Relaxed structures: AlP

In AlP, one P atom in 24 was replaced by N or O. All runs used one cell of 48 atoms, in which the atoms and the lattice relaxed.

N substituting for P in AlP (P63/mmc), 1 in 24, relaxed in r2SCAN (VASP):
48
Lattice="3.61 6.2108 5.7198 -3.5932 6.2134 -5.7326 -7.0995 -0.0159 5.663" pbc="T T T"
Al -3.547 5.987 -2.72
P -5.277 7.241 -1.567
P -1.817 7.274 -1.503
P -3.545 4.048 -1.374
Al -1.613 3.019 -0.085
Al -7.148 6.202 -0.095
Al -0.021 6.209 -0.052
Al -5.35 3.082 0.025
Al -3.551 6.215 0.041
Al -1.774 9.355 0.018
Al -0.066 0.452 0.21
N -0.156 2.213 1.03
P -8.95 5.239 1.337
P -7.172 8.262 1.293
P -3.479 2.065 1.435
P -1.739 5.121 1.378
P -5.344 5.189 1.357
P -3.553 8.273 1.413
P 0.003 8.274 1.4
P -1.745 11.437 1.371
Al -1.252 2.817 2.507
Al -7.116 6.242 2.757
Al -0.027 6.196 2.826
Al -5.357 9.295 2.765
Al -5.238 3.104 2.897
Al -3.518 6.113 2.882
Al -1.745 9.291 2.871
Al -8.69 9.368 2.909
P -7.107 4.152 4.115
P 0.046 4.077 4.186
P -5.325 7.23 4.227
P 1.807 7.227 4.219
P -3.522 10.342 4.24
P -5.359 1.06 4.271
P -3.575 4.124 4.337
P -1.774 7.231 4.282
P -7.038 10.376 4.259
Al -1.763 3.1 5.572
Al -5.3 9.312 5.636
Al -3.593 6.156 5.72
Al 0.021 6.268 5.684
Al -5.677 3.027 5.828
P -5.37 5.134 7.127
P -1.719 5.163 7.102
P -3.517 8.26 7.097
Al 0.064 6.194 8.526
Al -5.304 9.298 8.477
Al -3.469 6.179 8.605

N substituting for P in AlP (P63/mmc), 1 in 24, relaxed in PBEsol (VASP):
48
Lattice="3.5882 6.178 5.7357 -3.57 6.1846 -5.7537 -7.0837 -0.019 5.6992" pbc="T T T"
Al -3.532 5.978 -2.753
P -5.262 7.202 -1.558
P -1.812 7.243 -1.507
P -3.524 4.036 -1.37
Al -1.6 3 -0.075
Al -7.112 6.166 -0.092
Al -0.021 6.178 -0.058
Al -5.329 3.064 0.027
Al -3.541 6.18 0.03
Al -1.775 9.303 0.013
Al -0.063 0.424 0.202
N -0.147 2.187 1.05
P -8.912 5.206 1.348
P -7.148 8.229 1.301
P -3.463 2.06 1.444
P -1.735 5.087 1.387
P -5.331 5.159 1.374
P -3.546 8.228 1.431
P 0.001 8.235 1.399
P -1.748 11.377 1.38
Al -1.252 2.802 2.534
Al -7.098 6.216 2.776
Al -0.038 6.178 2.835
Al -5.353 9.254 2.796
Al -5.231 3.084 2.906
Al -3.511 6.078 2.886
Al -8.674 9.324 2.925
Al -1.738 9.258 2.876
P -7.081 4.131 4.148
P 0.041 4.071 4.211
P -5.311 7.192 4.248
P 1.793 7.192 4.225
P -5.345 1.047 4.295
P -1.781 7.198 4.302
P -7.024 10.341 4.319
P -3.515 10.285 4.256
P -3.558 4.087 4.351
Al -1.748 3.075 5.608
Al -3.586 6.121 5.739
Al 0.014 6.231 5.701
Al -5.277 9.254 5.672
Al -5.657 3 5.868
P -1.729 5.129 7.129
P -3.511 8.213 7.139
P -5.36 5.111 7.164
Al -5.298 9.259 8.523
Al -3.478 6.14 8.633
Al 0.039 6.161 8.56

O substituting for P in AlP (P63/mmc), 1 in 24, relaxed in r2SCAN (VASP) (doubtful: the result may have an error that comes from the set-up or the analysis):
{"group": "R3", "cell": {"a": 12.357, "c": 17.268}, "sites": [["Al", "9b", 0.0001, 0.664, 0.336], ["Al", "9b", 0.0003, 0.6667, 0.5035], ["Al", "9b", 0.0005, 0.1827, 0.9919], ["Al", "9b", 0.0005, 0.1686, 0.3322], ["Al", "9b", 0.0009, 0.1431, 0.1637], ["Al", "9b", 0.0013, 0.1668, 0.8303], ["Al", "9b", 0.1651, 0.4976, 0.331], ["Al", "9b", 0.1674, 0.0019, 0.4984], ["O", "3a", 0, 0, 0.1234], ["P", "3a", 0, 0, 0.4168], ["P", "3a", 0, 0, 0.7478], ["P", "9b", 0.0015, 0.8339, 0.5832], ["P", "9b", 0.003, 0.3403, 0.9126], ["P", "9b", 0.0082, 0.5053, 0.7513], ["P", "9b", 0.1625, 0.1616, 0.9211], ["P", "9b", 0.166, 0.6677, 0.9214], ["P", "9b", 0.1666, 0.8317, 0.4178], ["P", "9b", 0.169, 0.8292, 0.7528]]}

O substituting for P in AlP (P63/mmc), 1 in 24, relaxed in PBEsol (VASP) (doubtful: the result may have an error that comes from the set-up or the analysis):
{"group": "R3", "cell": {"a": 12.319, "c": 17.312}, "sites": [["Al", "9b", 0, 0.1687, 0.3323], ["Al", "9b", 0.0006, 0.6644, 0.3361], ["Al", "9b", 0.0007, 0.1821, 0.9928], ["Al", "9b", 0.0007, 0.1434, 0.1632], ["Al", "9b", 0.0009, 0.6671, 0.504], ["Al", "9b", 0.0012, 0.166, 0.8308], ["Al", "9b", 0.1639, 0.497, 0.3313], ["Al", "9b", 0.1666, 0.0017, 0.4985], ["O", "3a", 0, 0, 0.1215], ["P", "3a", 0, 0, 0.4163], ["P", "3a", 0, 0, 0.7475], ["P", "9b", 0.0014, 0.8344, 0.5835], ["P", "9b", 0.0034, 0.3294, 0.2447], ["P", "9b", 0.0074, 0.5053, 0.7515], ["P", "9b", 0.1627, 0.1617, 0.9212], ["P", "9b", 0.1659, 0.6674, 0.9212], ["P", "9b", 0.1666, 0.8319, 0.4178], ["P", "9b", 0.1687, 0.8294, 0.7529]]}
